Relaxed crystal structures

Ba4Hg2Te3 (P-3m1), relaxed in r2SCAN+rVV10:
{"group": "P-3m1", "cell": {"a": 4.977, "c": 16.661}, "sites": [["Hg", "2d", "1/3", "2/3", 0.0003], ["Ba", "2c", 0, 0, 0.1347], ["Te", "2d", "1/3", "2/3", 0.2574], ["Ba", "2d", "2/3", "1/3", 0.379], ["Te", "1b", 0, 0, 0.5]]}

LiBa2Sb3 (I4mm), relaxed in r2SCAN+rVV10:
{"group": "I4mm", "cell": {"a": 4.512, "c": 18.699}, "sites": [["Sb", "2a", 0, 0, 0], ["Ba", "2a", 0, 0, 0.3964], ["Ba", "2a", 0, 0, 0.5876], ["Sb", "4b", 0, 0.5, 0.2452], ["Li", "2a", 0, 0, 0.1513]]}

LiBa2Bi3 (I4mm), relaxed in r2SCAN+rVV10:
{"group": "I4mm", "cell": {"a": 4.648, "c": 18.975}, "sites": [["Bi", "2a", 0, 0, 0], ["Ba", "2a", 0, 0, 0.3978], ["Ba", "2a", 0, 0, 0.5904], ["Bi", "4b", 0, 0.5, 0.2473], ["Li", "2a", 0, 0, 0.1523]]}

LiBa2Bi3 (I4mm), relaxed in PBE:
{"group": "I4mm", "cell": {"a": 4.694, "c": 19.268}, "sites": [["Bi", "2a", 0, 0, 0], ["Ba", "2a", 0, 0, 0.3966], ["Ba", "2a", 0, 0, 0.5906], ["Bi", "4b", 0, 0.5, 0.2466], ["Li", "2a", 0, 0, 0.1514]]}

Ba2Zn3Bi4 (P4mm), relaxed in r2SCAN+rVV10:
{"group": "P4mm", "cell": {"a": 4.936, "c": 10.966}, "sites": [["Zn", "2c", 0.5, 0, 0], ["Bi", "1a", 0, 0, 0.131], ["Ba", "1b", 0.5, 0.5, 0.2489], ["Zn", "1a", 0, 0, 0.3786], ["Bi", "2c", 0.5, 0, 0.5057], ["Ba", "1a", 0, 0, 0.7557], ["Bi", "1b", 0.5, 0.5, 0.8659]]}

LiBa2Bi3 (P21/m), relaxed in r2SCAN+rVV10:
{"group": "P2_1/m", "cell": {"a": 9.468, "b": 4.729, "c": 10.199, "beta": 102.95}, "sites": [["Ba", "2e", 0.0495, 0.25, 0.204], ["Ba", "2e", 0.5503, 0.25, 0.2026], ["Bi", "2e", 0.7359, 0.25, 0.9385], ["Li", "2e", 0.6712, 0.25, 0.6603], ["Bi", "2e", 0.8791, 0.25, 0.4902], ["Bi", "2e", 0.3702, 0.25, 0.5093]]}

Li3Ba2BiTe3 (Pmm2), relaxed in r2SCAN+rVV10:
{"group": "Pmm2", "cell": {"a": 4.927, "b": 4.885, "c": 11.015}, "sites": [["Li", "1c", 0.5, 0, 0.0004], ["Li", "1b", 0, 0.5, 0], ["Te", "1a", 0, 0, 0.1342], ["Ba", "1d", 0.5, 0.5, 0.2671], ["Li", "1a", 0, 0, 0.3844], ["Bi", "1c", 0.5, 0, 0.5035], ["Te", "1b", 0, 0.5, 0.4986], ["Ba", "1a", 0, 0, 0.7296], ["Te", "1d", 0.5, 0.5, 0.872]]}

LiBa2Bi3 (P4/nmm), relaxed in r2SCAN+rVV10:
{"group": "P4/nmm", "origin": 2, "cell": {"a": 4.73, "c": 18.504}, "sites": [["Li", "2a", 0.75, 0.25, 0], ["Bi", "2c", 0.25, 0.25, 0.0857], ["Ba", "2c", 0.25, 0.25, 0.8407], ["Bi", "2c", 0.25, 0.25, 0.2527], ["Ba", "2c", 0.25, 0.25, 0.6483], ["Bi", "2b", 0.75, 0.25, 0.5]]}

NaBa2Bi3 (I4mm), relaxed in r2SCAN+rVV10:
{"group": "I4mm", "cell": {"a": 4.69, "c": 19.544}, "sites": [["Bi", "2a", 0, 0, 0], ["Ba", "2a", 0, 0, 0.4045], ["Ba", "2a", 0, 0, 0.5937], ["Bi", "4b", 0, 0.5, 0.2586], ["Na", "2a", 0, 0, 0.1546]]}

LiBa2Bi2Sb (I4mm), relaxed in r2SCAN+rVV10:
{"group": "I4mm", "cell": {"a": 4.611, "c": 18.882}, "sites": [["Sb", "2a", 0, 0, 0], ["Ba", "2a", 0, 0, 0.3994], ["Ba", "2a", 0, 0, 0.5865], ["Bi", "4b", 0, 0.5, 0.246], ["Li", "2a", 0, 0, 0.1485]]}
